Relaxed structures from a DFT study of Au on Ir's site at the 1/2⟨110⟩ 60° dislocation in Ir (Fm-3m)

They can include metastable forms and reference structures, such as a clean host or a free molecule. Learned potentials proposed many of the starting structures, and made any amorphous part.

The defect in the dipole's cell (AuIr629), relaxed in PBEsol with the first 420 atoms held:
630
Lattice="41.2196 0 -0.6772 1.2199 26.5685 0.7014 0 0 8.1259" pbc="T T T"
Ir 24.336 1.26 -0.314
Ir 35.643 3.057 -0.193
Ir 30.854 3.17 -0.224
Ir 26.027 3.374 -0.24
Ir 32.51 5.323 -0.163
Ir 27.737 5.492 -0.171
Ir 22.82 5.698 -0.175
Ir 40.429 3.069 -0.131
Ir 37.247 5.254 -0.142
Ir 34.148 7.5 -0.118
Ir 38.822 7.468 -0.115
Ir 29.502 7.641 -0.119
Ir 24.94 7.872 -0.109
Ir 20.484 8.04 -0.073
Ir 26.536 10.019 -0.053
Ir 16.011 7.983 0.024
Ir 21.998 10.23 -0.01
Ir 23.564 12.403 0.025
Ir 17.475 10.246 0.074
Ir 19.005 12.484 0.07
Ir 15.953 14.682 0.139
Ir 20.551 14.695 0.09
Ir 22.118 16.889 0.12
Ir 12.946 10.178 0.213
Ir 14.444 12.432 0.158
Ir 11.351 14.57 0.23
Ir 23.715 19.074 0.159
Ir 11.497 7.925 0.259
Ir 9.859 12.287 0.304
Ir 23.893 25.694 0.313
Ir 8.376 9.992 0.387
Ir 5.27 12.09 0.448
Ir 6.76 14.384 0.36
Ir 2.274 7.549 0.544
Ir 6.922 7.704 0.468
Ir 3.773 9.811 0.503
Ir 2.463 0.949 0.604
Ir 3.997 3.19 0.607
Ir 0.762 5.301 0.563
Ir 5.506 5.436 0.586
Ir 7.292 1.122 0.678
Ir 8.803 3.365 0.669
Ir 10.305 5.602 0.677
Ir 12.145 1.304 0.775
Ir 17.028 1.386 0.948
Ir 13.699 3.519 0.879
Ir 21.9 1.357 1.022
Ir 18.641 3.585 1.041
Ir 26.766 1.15 1.052
Ir 33.252 3.097 1.143
Ir 28.447 3.265 1.122
Ir 23.597 3.489 1.104
Ir 15.245 5.711 1.092
Ir 38.034 3.048 1.187
Ir 34.88 5.274 1.2
Ir 39.614 5.263 1.228
Ir 30.131 5.398 1.186
Ir 25.317 5.599 1.183
Ir 20.22 5.746 1.175
Ir 36.484 7.469 1.239
Ir 41.159 7.496 1.235
Ir 31.819 7.558 1.235
Ir 27.206 7.746 1.238
Ir 18.258 8.008 1.315
Ir 22.705 7.995 1.259
Ir 24.265 10.141 1.319
Ir 19.733 10.259 1.379
Ir 25.842 12.299 1.363
Ir 21.284 12.469 1.398
Ir 22.851 14.649 1.43
Ir 5.482 23.209 1.39
Ir 6.988 25.452 1.382
Ir 13.752 7.978 1.495
Ir 15.216 10.219 1.49
Ir 16.726 12.467 1.462
Ir 13.652 14.636 1.533
Ir 18.251 14.704 1.465
Ir 15.171 16.891 1.512
Ir 19.802 16.921 1.481
Ir 12.038 19.034 1.535
Ir 16.707 19.131 1.51
Ir 21.382 19.122 1.511
Ir 8.789 21.141 1.481
Ir 13.537 21.285 1.504
Ir 18.272 21.353 1.531
Ir 10.291 23.387 1.456
Ir 15.081 23.522 1.514
Ir 11.82 25.629 1.454
Ir 12.154 12.372 1.579
Ir 9.054 14.484 1.645
Ir 10.546 16.768 1.584
Ir 7.398 18.868 1.626
Ir 23.007 21.306 1.554
Ir 24.653 23.467 1.613
Ir 19.867 23.557 1.579
Ir 16.652 25.742 1.564
Ir 21.483 25.749 1.647
Ir 9.222 7.81 1.74
Ir 10.664 10.097 1.656
Ir 7.565 12.187 1.735
Ir 5.95 16.577 1.71
Ir 26.309 25.604 1.682
Ir 6.079 9.893 1.807
Ir 4.466 14.286 1.794
Ir 0.049 0.886 1.904
Ir 1.602 3.119 1.934
Ir 3.131 5.362 1.928
Ir 4.603 7.618 1.871
Ir 1.461 9.747 1.895
Ir 2.972 12.011 1.86
Ir 4.875 1.031 1.997
Ir 6.399 3.274 1.99
Ir 7.892 5.521 1.958
Ir 9.719 1.218 2.072
Ir 11.224 3.461 2.081
Ir 14.583 1.353 2.225
Ir 19.468 1.397 2.347
Ir 16.165 3.555 2.34
Ir 12.782 5.647 2.277
Ir 24.336 1.26 2.395
Ir 21.138 3.581 2.435
Ir 35.643 3.057 2.515
Ir 30.854 3.17 2.485
Ir 26.027 3.374 2.469
Ir 32.51 5.323 2.546
Ir 27.737 5.492 2.538
Ir 17.706 5.741 2.507
Ir 22.82 5.698 2.534
Ir 40.429 3.069 2.577
Ir 37.247 5.254 2.567
Ir 34.148 7.5 2.59
Ir 38.822 7.468 2.594
Ir 29.502 7.641 2.589
Ir 24.94 7.872 2.6
Ir 20.484 8.04 2.636
Ir 16.011 7.983 2.732
Ir 26.536 10.019 2.656
Ir 21.998 10.23 2.698
Ir 23.564 12.403 2.733
Ir 4.559 25.355 2.693
Ir 17.475 10.246 2.783
Ir 19.005 12.484 2.778
Ir 15.953 14.682 2.848
Ir 20.551 14.695 2.799
Ir 17.486 16.921 2.847
Ir 22.118 16.889 2.828
Ir 6.395 21.055 2.807
Ir 11.166 21.22 2.848
Ir 7.888 23.301 2.78
Ir 12.688 23.464 2.837
Ir 9.407 25.544 2.772
Ir 12.946 10.178 2.922
Ir 14.444 12.432 2.867
Ir 11.351 14.57 2.938
Ir 12.857 16.839 2.896
Ir 9.711 18.96 2.923
Ir 14.371 19.093 2.871
Ir 19.045 19.142 2.863
Ir 23.715 19.074 2.867
Ir 15.905 21.333 2.87
Ir 20.639 21.343 2.898
Ir 17.475 23.554 2.904
Ir 14.233 25.7 2.857
Ir 11.497 7.925 2.968
Ir 9.859 12.287 3.013
Ir 8.244 16.68 2.993
Ir 22.258 23.529 2.953
Ir 23.893 25.694 3.022
Ir 19.07 25.762 2.969
Ir 8.376 9.992 3.096
Ir 6.76 14.384 3.069
Ir 5.106 18.754 3.079
Ir 6.922 7.704 3.177
Ir 3.773 9.811 3.212
Ir 5.27 12.09 3.156
Ir 2.463 0.949 3.312
Ir 3.997 3.19 3.316
Ir 0.762 5.301 3.272
Ir 5.506 5.436 3.295
Ir 2.274 7.549 3.253
Ir 7.292 1.122 3.386
Ir 8.803 3.365 3.377
Ir 10.305 5.602 3.386
Ir 12.145 1.304 3.484
Ir 13.699 3.519 3.587
Ir 17.028 1.386 3.657
Ir 21.9 1.357 3.731
Ir 18.641 3.585 3.749
Ir 26.766 1.15 3.761
Ir 28.447 3.265 3.831
Ir 23.597 3.489 3.813
Ir 15.245 5.711 3.801
Ir 38.034 3.048 3.895
Ir 33.252 3.097 3.852
Ir 34.88 5.274 3.908
Ir 39.614 5.263 3.937
Ir 30.131 5.398 3.894
Ir 25.317 5.599 3.892
Ir 20.22 5.746 3.883
Ir 36.484 7.469 3.947
Ir 41.159 7.496 3.944
Ir 31.819 7.558 3.943
Ir 27.206 7.746 3.947
Ir 18.258 8.008 4.023
Ir 22.705 7.995 3.968
Ir 24.265 10.141 4.028
Ir 19.733 10.259 4.088
Ir 25.842 12.299 4.071
Ir 21.284 12.469 4.106
Ir 22.851 14.649 4.139
Ir 5.482 23.209 4.098
Ir 6.988 25.452 4.091
Ir 13.752 7.978 4.203
Ir 15.216 10.219 4.199
Ir 16.726 12.467 4.17
Ir 13.652 14.636 4.241
Ir 18.251 14.704 4.174
Ir 15.171 16.891 4.221
Ir 19.802 16.921 4.19
Ir 12.038 19.034 4.244
Ir 16.707 19.132 4.218
Ir 21.382 19.122 4.219
Ir 8.789 21.141 4.19
Ir 13.537 21.285 4.213
Ir 18.272 21.353 4.239
Ir 10.291 23.387 4.164
Ir 15.081 23.522 4.222
Ir 11.82 25.629 4.163
Ir 12.154 12.372 4.288
Ir 10.546 16.768 4.292
Ir 7.398 18.868 4.335
Ir 23.007 21.306 4.263
Ir 24.653 23.467 4.322
Ir 19.867 23.557 4.287
Ir 16.652 25.742 4.273
Ir 9.222 7.81 4.449
Ir 10.664 10.097 4.365
Ir 7.565 12.187 4.444
Ir 9.054 14.484 4.353
Ir 5.95 16.577 4.419
Ir 26.309 25.604 4.39
Ir 21.483 25.749 4.355
Ir 6.079 9.893 4.516
Ir 4.466 14.286 4.503
Ir 0.049 0.886 4.613
Ir 1.602 3.119 4.642
Ir 3.131 5.362 4.637
Ir 4.603 7.618 4.579
Ir 1.461 9.747 4.604
Ir 2.972 12.011 4.569
Ir 4.875 1.031 4.705
Ir 6.399 3.274 4.699
Ir 7.892 5.521 4.667
Ir 9.719 1.218 4.78
Ir 11.224 3.461 4.79
Ir 14.583 1.353 4.933
Ir 16.165 3.555 5.048
Ir 12.782 5.647 4.985
Ir 24.336 1.26 5.103
Ir 19.468 1.397 5.056
Ir 21.138 3.581 5.144
Ir 35.643 3.057 5.224
Ir 30.854 3.17 5.194
Ir 26.027 3.374 5.178
Ir 27.737 5.492 5.246
Ir 17.706 5.741 5.216
Ir 22.82 5.698 5.243
Ir 40.429 3.069 5.286
Ir 32.51 5.323 5.254
Ir 37.247 5.254 5.275
Ir 34.148 7.5 5.299
Ir 38.822 7.468 5.302
Ir 29.502 7.641 5.298
Ir 24.94 7.872 5.308
Ir 20.484 8.04 5.344
Ir 16.011 7.983 5.441
Ir 26.536 10.019 5.365
Ir 21.998 10.23 5.407
Ir 23.564 12.403 5.442
Ir 4.559 25.355 5.402
Ir 17.475 10.246 5.492
Ir 19.005 12.484 5.487
Ir 20.551 14.695 5.508
Ir 22.118 16.889 5.537
Ir 6.395 21.055 5.516
Ir 7.888 23.301 5.489
Ir 12.688 23.464 5.546
Ir 9.407 25.544 5.481
Ir 12.946 10.178 5.63
Ir 14.444 12.432 5.576
Ir 11.351 14.57 5.647
Ir 15.953 14.682 5.556
Ir 12.857 16.839 5.605
Ir 17.486 16.921 5.556
Ir 9.711 18.96 5.631
Ir 14.371 19.093 5.58
Ir 19.045 19.142 5.572
Ir 23.715 19.074 5.576
Ir 11.166 21.22 5.557
Ir 15.905 21.333 5.579
Ir 20.639 21.343 5.607
Ir 17.475 23.554 5.613
Ir 14.233 25.7 5.565
Ir 11.497 7.925 5.676
Ir 9.859 12.287 5.722
Ir 8.244 16.68 5.702
Ir 22.258 23.529 5.662
Ir 23.893 25.694 5.73
Ir 19.07 25.762 5.678
Ir 8.376 9.992 5.804
Ir 6.76 14.384 5.778
Ir 5.106 18.754 5.788
Ir 6.922 7.704 5.885
Ir 3.773 9.811 5.921
Ir 5.27 12.09 5.865
Ir 2.463 0.949 6.021
Ir 3.997 3.19 6.024
Ir 0.762 5.301 5.981
Ir 5.506 5.436 6.003
Ir 2.274 7.549 5.961
Ir 7.292 1.122 6.095
Ir 8.803 3.365 6.086
Ir 10.305 5.602 6.094
Ir 12.145 1.304 6.192
Ir 13.699 3.519 6.296
Ir 17.028 1.386 6.366
Ir 21.9 1.357 6.439
Ir 26.766 1.15 6.47
Ir 28.447 3.265 6.539
Ir 23.597 3.489 6.521
Ir 18.641 3.585 6.458
Ir 15.245 5.711 6.509
Ir 38.034 3.048 6.604
Ir 33.252 3.097 6.561
Ir 34.88 5.274 6.617
Ir 39.614 5.263 6.645
Ir 30.131 5.398 6.603
Ir 25.317 5.599 6.6
Ir 20.22 5.746 6.592
Ir 36.484 7.469 6.656
Ir 41.159 7.496 6.652
Ir 31.819 7.558 6.652
Ir 27.206 7.746 6.655
Ir 18.258 8.008 6.732
Ir 22.705 7.995 6.677
Ir 24.265 10.141 6.737
Ir 19.733 10.259 6.796
Ir 25.842 12.299 6.78
Ir 21.284 12.469 6.815
Ir 22.851 14.649 6.848
Ir 5.482 23.209 6.807
Ir 6.988 25.452 6.799
Ir 13.752 7.978 6.912
Ir 15.216 10.219 6.908
Ir 16.726 12.467 6.879
Ir 18.251 14.704 6.882
Ir 15.171 16.891 6.929
Ir 19.802 16.921 6.899
Ir 16.707 19.132 6.927
Ir 21.382 19.122 6.928
Ir 8.789 21.141 6.899
Ir 13.537 21.285 6.922
Ir 18.272 21.353 6.948
Ir 10.291 23.387 6.873
Ir 15.081 23.522 6.931
Ir 11.82 25.629 6.871
Ir 12.154 12.372 6.997
Ir 13.652 14.636 6.95
Ir 10.546 16.768 7.001
Ir 7.398 18.868 7.043
Ir 12.038 19.034 6.952
Ir 23.007 21.306 6.971
Ir 24.653 23.467 7.03
Ir 19.867 23.557 6.996
Ir 16.652 25.742 6.982
Ir 10.664 10.097 7.074
Ir 9.054 14.484 7.062
Ir 5.95 16.577 7.128
Ir 26.309 25.604 7.099
Ir 21.483 25.749 7.064
Ir 9.222 7.81 7.158
Ir 6.079 9.893 7.224
Ir 7.565 12.187 7.153
Ir 4.466 14.286 7.211
Ir 0.049 0.886 7.322
Ir 3.131 5.362 7.346
Ir 4.603 7.618 7.288
Ir 1.461 9.747 7.313
Ir 2.972 12.011 7.277
Ir 4.875 1.031 7.414
Ir 1.602 3.119 7.351
Ir 6.399 3.274 7.407
Ir 7.892 5.521 7.376
Ir 9.719 1.218 7.489
Ir 11.224 3.461 7.498
Ir 14.583 1.353 7.642
Ir 12.782 5.647 7.694
Ir 19.468 1.397 7.765
Ir 16.165 3.555 7.757
Ir 21.138 3.581 7.852
Ir 17.706 5.741 7.925
Ir 4.559 25.355 8.11
Ir 6.395 21.055 8.225
Ir 7.888 23.301 8.198
Ir 9.407 25.544 8.19
Ir 12.857 16.839 8.313
Ir 17.486 16.921 8.265
Ir 9.711 18.96 8.34
Ir 14.371 19.093 8.289
Ir 19.045 19.142 8.28
Ir 11.166 21.22 8.266
Ir 15.905 21.333 8.287
Ir 20.639 21.343 8.316
Ir 12.688 23.464 8.254
Ir 17.475 23.554 8.321
Ir 14.233 25.7 8.274
Ir 8.244 16.68 8.411
Ir 22.258 23.529 8.371
Ir 19.07 25.762 8.387
Ir 5.106 18.754 8.497
Ir 34.02 0.877 -0.26
Ir 29.188 1.042 -0.292
Ir 38.85 0.857 -0.19
Ir 35.735 9.693 -0.086
Ir 40.367 9.7 -0.111
Ir 31.112 9.807 -0.073
Ir 37.292 11.898 -0.064
Ir 38.825 14.128 -0.055
Ir 40.341 16.374 -0.074
Ir 41.806 18.626 -0.056
Ir 32.692 11.976 -0.035
Ir 28.118 12.181 -0.007
Ir 34.265 14.15 -0.002
Ir 29.707 14.348 0.034
Ir 35.827 16.323 0.005
Ir 25.145 14.57 0.063
Ir 31.286 16.503 0.079
Ir 26.727 16.74 0.107
Ir 32.855 18.639 0.118
Ir 37.327 18.568 0.067
Ir 28.338 18.902 0.158
Ir 35.202 20.945 0.209
Ir 30.18 21.047 0.21
Ir 25.383 21.24 0.206
Ir 40.238 20.882 0.271
Ir 36.847 23.032 0.346
Ir 31.897 23.16 0.289
Ir 27.056 23.379 0.269
Ir 28.731 25.497 0.339
Ir 3.664 16.476 0.445
Ir 38.466 25.219 0.429
Ir 33.591 25.293 0.366
Ir 2.172 14.21 0.516
Ir 41.779 23.073 0.465
Ir 0.671 11.95 0.552
Ir 36.433 0.848 1.121
Ir 31.607 0.945 1.076
Ir 33.42 9.735 1.275
Ir 38.051 9.68 1.259
Ir 28.817 9.903 1.289
Ir 34.991 11.922 1.307
Ir 39.591 11.911 1.264
Ir 30.402 12.077 1.334
Ir 36.546 14.118 1.332
Ir 41.105 14.157 1.254
Ir 38.073 16.357 1.339
Ir 3.971 20.985 1.343
Ir 2.132 25.277 1.272
Ir 31.984 14.226 1.373
Ir 27.43 14.466 1.405
Ir 33.543 16.353 1.404
Ir 39.544 18.623 1.4
Ir 29.014 16.631 1.45
Ir 24.427 16.828 1.468
Au 35.092 18.637 1.483
Ir 30.627 18.783 1.506
Ir 26.036 19 1.514
Ir 32.65 20.931 1.569
Ir 37.749 20.855 1.585
Ir 27.771 21.151 1.565
Ir 29.471 23.273 1.632
Ir 39.315 23.039 1.74
Ir 34.338 23.063 1.659
Ir 36.026 25.226 1.748
Ir 31.159 25.387 1.704
Ir 40.908 25.241 1.845
Ir 1.385 16.409 1.886
Ir 2.839 18.653 1.852
Ir 34.019 0.878 2.449
Ir 29.189 1.042 2.417
Ir 1.476 20.936 2.423
Ir 38.852 0.857 2.519
Ir 35.735 9.692 2.623
Ir 40.367 9.7 2.597
Ir 31.112 9.807 2.635
Ir 37.293 11.896 2.643
Ir 40.34 16.374 2.631
Ir 32.691 11.975 2.677
Ir 28.118 12.181 2.701
Ir 34.264 14.15 2.711
Ir 38.825 14.127 2.653
Ir 29.708 14.349 2.744
Ir 35.821 16.326 2.743
Ir 41.807 18.624 2.65
Ir 3.046 23.115 2.666
Ir 25.145 14.57 2.772
Ir 31.289 16.508 2.788
Ir 26.727 16.74 2.816
Ir 37.329 18.577 2.82
Ir 32.847 18.651 2.879
Ir 28.339 18.902 2.865
Ir 30.18 21.047 2.922
Ir 25.383 21.24 2.915
Ir 35.222 20.943 2.98
Ir 40.238 20.883 2.982
Ir 31.897 23.16 2.995
Ir 27.057 23.379 2.978
Ir 28.732 25.497 3.048
Ir 36.854 23.036 3.055
Ir 38.469 25.221 3.138
Ir 33.591 25.292 3.075
Ir 2.172 14.21 3.225
Ir 3.665 16.476 3.154
Ir 41.78 23.073 3.174
Ir 0.671 11.951 3.261
Ir 36.433 0.849 3.83
Ir 31.604 0.95 3.784
Ir 33.421 9.735 3.984
Ir 38.051 9.681 3.968
Ir 28.818 9.905 3.998
Ir 34.992 11.916 4.016
Ir 39.591 11.91 3.972
Ir 30.4 12.072 4.043
Ir 36.545 14.123 4.038
Ir 41.104 14.159 3.962
Ir 38.086 16.346 4.046
Ir 2.132 25.278 3.981
Ir 31.985 14.236 4.082
Ir 27.43 14.466 4.113
Ir 33.56 16.408 4.113
Ir 39.554 18.61 4.098
Ir 3.97 20.985 4.052
Ir 29.012 16.629 4.159
Ir 24.427 16.827 4.177
Ir 35.084 18.599 4.242
Ir 30.614 18.777 4.21
Ir 26.036 19 4.222
Ir 32.653 20.949 4.279
Ir 37.759 20.863 4.295
Ir 27.769 21.151 4.274
Ir 29.473 23.272 4.341
Ir 39.317 23.041 4.45
Ir 34.34 23.072 4.368
Ir 31.159 25.388 4.413
Ir 36.028 25.227 4.456
Ir 1.387 16.41 4.594
Ir 2.841 18.652 4.558
Ir 40.908 25.241 4.554
Ir 29.189 1.041 5.125
Ir 1.478 20.935 5.132
Ir 34.019 0.877 5.157
Ir 38.85 0.856 5.227
Ir 35.736 9.69 5.331
Ir 40.366 9.702 5.306
Ir 31.113 9.808 5.344
Ir 40.345 16.373 5.341
Ir 37.289 11.909 5.352
Ir 32.692 11.981 5.384
Ir 28.117 12.181 5.41
Ir 38.827 14.125 5.361
Ir 34.264 14.152 5.418
Ir 35.825 16.346 5.438
Ir 41.8 18.628 5.365
Ir 3.046 23.115 5.375
Ir 29.709 14.349 5.452
Ir 25.145 14.57 5.481
Ir 31.287 16.503 5.496
Ir 26.726 16.741 5.524
Ir 37.325 18.575 5.504
Ir 32.849 18.655 5.561
Ir 28.348 18.903 5.576
Ir 30.18 21.044 5.629
Ir 25.383 21.24 5.624
Ir 35.205 20.899 5.659
Ir 40.235 20.881 5.688
Ir 31.896 23.162 5.705
Ir 27.056 23.379 5.687
Ir 36.837 23.029 5.761
Ir 38.465 25.218 5.846
Ir 33.593 25.29 5.782
Ir 28.732 25.497 5.756
Ir 2.172 14.21 5.933
Ir 3.664 16.477 5.863
Ir 41.779 23.072 5.883
Ir 0.671 11.951 5.97
Ir 36.434 0.849 6.538
Ir 31.605 0.949 6.494
Ir 33.421 9.736 6.693
Ir 38.051 9.68 6.676
Ir 28.818 9.905 6.706
Ir 34.991 11.918 6.724
Ir 39.591 11.91 6.682
Ir 36.547 14.119 6.747
Ir 41.104 14.158 6.672
Ir 2.131 25.277 6.689
Ir 30.4 12.071 6.75
Ir 31.984 14.234 6.79
Ir 27.43 14.466 6.822
Ir 38.088 16.347 6.75
Ir 33.556 16.403 6.832
Ir 35.094 18.565 6.838
Ir 39.549 18.618 6.821
Ir 3.97 20.985 6.76
Ir 29.011 16.629 6.868
Ir 24.427 16.827 6.885
Ir 30.616 18.779 6.933
Ir 26.035 19 6.932
Ir 32.659 20.949 6.99
Ir 37.753 20.865 7.007
Ir 27.771 21.151 6.982
Ir 29.473 23.272 7.048
Ir 34.339 23.077 7.077
Ir 31.159 25.388 7.122
Ir 39.318 23.041 7.157
Ir 36.028 25.227 7.165
Ir 1.387 16.41 7.303
Ir 2.841 18.653 7.268
Ir 40.908 25.241 7.263
Ir 1.479 20.936 7.842
Ir 3.047 23.115 8.084
